Relaxed crystal structures

FeGeSi30 (P1), relaxed in r2SCAN+rVV10:
{"group": "P1", "cell": {"a": 8.574, "b": 9.392, "c": 9.394, "alpha": 70.52, "beta": 68.58, "gamma": 68.59}, "sites": [["Fe", "1a", -0.0002, -0.0001, 0.0001], ["Ge", "1a", 0.7508, 0.689, 0.1864], ["Si", "1a", 0.0006, 0.2465, 0.2497], ["Si", "1a", 0.0023, 0.4963, 0.251], ["Si", "1a", 0.2391, 0.8198, 0.0595], ["Si", "1a", 0.248, 0.0615, 0.5654], ["Si", "1a", 0.2475, 0.5604, 0.8144], ["Si", "1a", 0.2472, 0.8134, 0.3108], ["Si", "1a", 0.2478, 0.564, 0.0628], ["Si", "1a", 0.2489, 0.3091, 0.8139], ["Si", "1a", 0.2504, 0.0607, 0.3142], ["Si", "1a", 0.2498, 0.3114, 0.5634], ["Si", "1a", 0.4957, 0.625, 0.3765], ["Si", "1a", 0.4973, 0.6243, 0.6259], ["Si", "1a", 0.497, 0.875, 0.8743], ["Si", "1a", 0.4989, 0.376, 0.1252], ["Si", "1a", 0.4992, 0.8746, 0.6237], ["Si", "1a", 0.4996, 0.1235, 0.8761], ["Si", "1a", 0.5006, 0.1254, 0.125], ["Si", "1a", 0.5002, 0.374, 0.3757], ["Si", "1a", 0.7487, 0.4368, 0.6874], ["Si", "1a", 0.7483, 0.6857, 0.9352], ["Si", "1a", 0.7503, 0.1858, 0.6907], ["Si", "1a", 0.7507, 0.9377, 0.4361], ["Si", "1a", 0.7506, 0.1861, 0.4396], ["Si", "1a", 0.7502, 0.434, 0.9375], ["Si", "1a", 0.7599, 0.9441, 0.1796], ["Si", "1a", 0.9992, 0.7501, 0.5002], ["Si", "1a", 0.9986, 0.7501, 0.7515], ["Si", "1a", 0.9993, 0.9987, 0.7613], ["Si", "1a", 0.9995, 0.2389, 0.0004], ["Si", "1a", 0.9998, 0.4987, 0.5011]]}

Sc2FeSi (F-43m), relaxed in r2SCAN+rVV10:
{"group": "F-43m", "cell": {"a": 6.248}, "sites": [["Si", "4a", 0, 0, 0], ["Sc", "4b", 0.5, 0.5, 0.5], ["Fe", "4c", 0.25, 0.25, 0.25], ["Sc", "4d", 0.75, 0.75, 0.75]]}

FeZrTe (F-43m), relaxed in r2SCAN+rVV10:
{"group": "F-43m", "cell": {"a": 6.038}, "sites": [["Te", "4a", 0, 0, 0], ["Zr", "4b", 0.5, 0.5, 0.5], ["Fe", "4c", 0.25, 0.25, 0.25]]}

Zr2FeNiSb2 (I-42d), relaxed in r2SCAN+rVV10:
{"group": "I-42d", "cell": {"a": 6.073, "c": 12.133}, "sites": [["Fe", "4a", 0, 0, 0], ["Ni", "4b", 0, 0, 0.5], ["Sb", "8d", 0.245, 0.25, 0.125], ["Zr", "8d", 0.7537, 0.25, 0.125]]}

Th2FeNiSb2 (I-42d), relaxed in r2SCAN+rVV10:
{"group": "I-42d", "cell": {"a": 6.499, "c": 12.986}, "sites": [["Fe", "4a", 0, 0, 0], ["Ni", "4b", 0, 0, 0.5], ["Sb", "8d", 0.2321, 0.25, 0.125], ["Th", "8d", 0.7418, 0.25, 0.125]]}

La6FeTe8 (I-4), relaxed in r2SCAN+rVV10:
{"group": "I-4", "cell": {"a": 9.699, "c": 9.7}, "sites": [["Fe", "2a", 0, 0, 0], ["La", "2b", 0, 0, 0.5], ["La", "2c", 0, 0.5, 0.25], ["La", "8g", 0.8808, 0.2523, 0.8762], ["Te", "8g", 0.0681, 0.8296, 0.2003], ["Te", "8g", 0.9205, 0.3239, 0.543]]}

FeTh8Ru7Te8 (F-43m), relaxed in r2SCAN+rVV10:
{"group": "F-43m", "cell": {"a": 13.268}, "sites": [["Fe", "4a", 0, 0, 0], ["Ru", "4b", 0.5, 0.5, 0.5], ["Ru", "24g", 0.0004, 0.25, 0.25], ["Te", "16e", 0.1223, 0.1223, 0.1223], ["Te", "16e", 0.6251, 0.6251, 0.6251], ["Th", "16e", 0.8763, 0.8763, 0.8763], ["Th", "16e", 0.3745, 0.3745, 0.3745]]}

Th8FeCo6NiSb8 (F-43m), relaxed in r2SCAN+rVV10:
{"group": "F-43m", "cell": {"a": 12.971}, "sites": [["Fe", "4a", 0, 0, 0], ["Ni", "4b", 0.5, 0.5, 0.5], ["Co", "24g", 0.0019, 0.25, 0.25], ["Sb", "16e", 0.1229, 0.1229, 0.1229], ["Sb", "16e", 0.625, 0.625, 0.625], ["Th", "16e", 0.8742, 0.8742, 0.8742], ["Th", "16e", 0.373, 0.373, 0.373]]}

FeHfTe (F-43m), relaxed in r2SCAN+rVV10:
{"group": "F-43m", "cell": {"a": 5.998}, "sites": [["Te", "4a", 0, 0, 0], ["Hf", "4b", 0.5, 0.5, 0.5], ["Fe", "4c", 0.25, 0.25, 0.25]]}

FeZr4Ru3Te4 (P-43m), relaxed in r2SCAN+rVV10:
{"group": "P-43m", "cell": {"a": 6.219}, "sites": [["Fe", "1a", 0, 0, 0], ["Ru", "3c", 0, 0.5, 0.5], ["Te", "4e", 0.2445, 0.2445, 0.2445], ["Zr", "4e", 0.7531, 0.7531, 0.7531]]}

NiFeZr4Ru3Te4 (P-43m), relaxed in r2SCAN+rVV10:
{"group": "P-43m", "cell": {"a": 6.244}, "sites": [["Fe", "1a", 0, 0, 0], ["Ni", "1b", 0.5, 0.5, 0.5], ["Ru", "3c", 0, 0.5, 0.5], ["Te", "4e", 0.2451, 0.2451, 0.2451], ["Zr", "4e", 0.7573, 0.7573, 0.7573]]}

NiFeZr8Ru7Te8 (F-43m), relaxed in r2SCAN+rVV10:
{"group": "F-43m", "cell": {"a": 12.519}, "sites": [["Fe", "4a", 0, 0, 0], ["Ni", "4d", 0.75, 0.75, 0.75], ["Ru", "4b", 0.5, 0.5, 0.5], ["Ru", "24g", 0.0009, 0.25, 0.25], ["Te", "16e", 0.1228, 0.1228, 0.1228], ["Te", "16e", 0.6248, 0.6248, 0.6248], ["Zr", "16e", 0.8786, 0.8786, 0.8786], ["Zr", "16e", 0.3748, 0.3748, 0.3748]]}

FeZr3Ru2Te3 (Imm2), relaxed in r2SCAN+rVV10:
{"group": "Imm2", "cell": {"a": 4.38, "b": 13.14, "c": 6.211}, "sites": [["Fe", "2a", 0, 0, 0], ["Ru", "4d", 0, 0.3343, -0.0018], ["Te", "2b", 0, 0.5, 0.738], ["Te", "4d", 0, 0.1627, 0.7548], ["Zr", "2b", 0, 0.5, 0.2548], ["Zr", "4d", 0, 0.1641, 0.2456]]}

FeZr4Ru3Te4 (I-42m), relaxed in r2SCAN+rVV10:
{"group": "I-42m", "cell": {"a": 6.219, "c": 12.438}, "sites": [["Fe", "2a", 0, 0, 0], ["Ru", "2b", 0, 0, 0.5], ["Ru", "4d", 0, 0.5, 0.25], ["Te", "8i", 0.2439, 0.2439, 0.1222], ["Zr", "8i", 0.7525, 0.7525, 0.8765]]}

FeZr4Ru3Te4 (Pm), relaxed in r2SCAN+rVV10:
{"group": "Pm", "cell": {"a": 6.892, "b": 4.201, "c": 7.673, "beta": 89.56}, "sites": [["Fe", "1a", 0.14, 0, 0.065], ["Ru", "1a", 0.6428, 0, 0.4376], ["Ru", "1b", 0.8665, 0.5, 0.9337], ["Ru", "1b", 0.3687, 0.5, 0.5699], ["Zr", "1a", 0.0295, 0, 0.6909], ["Zr", "1a", 0.5221, 0, 0.8102], ["Zr", "1b", 0.9896, 0.5, 0.3055], ["Zr", "1b", 0.4911, 0.5, 0.1952], ["Te", "1a", 0.7726, 0, 0.1145], ["Te", "1a", 0.267, 0, 0.3801], ["Te", "1b", 0.2411, 0.5, 0.8954], ["Te", "1b", 0.7467, 0.5, 0.6135]]}
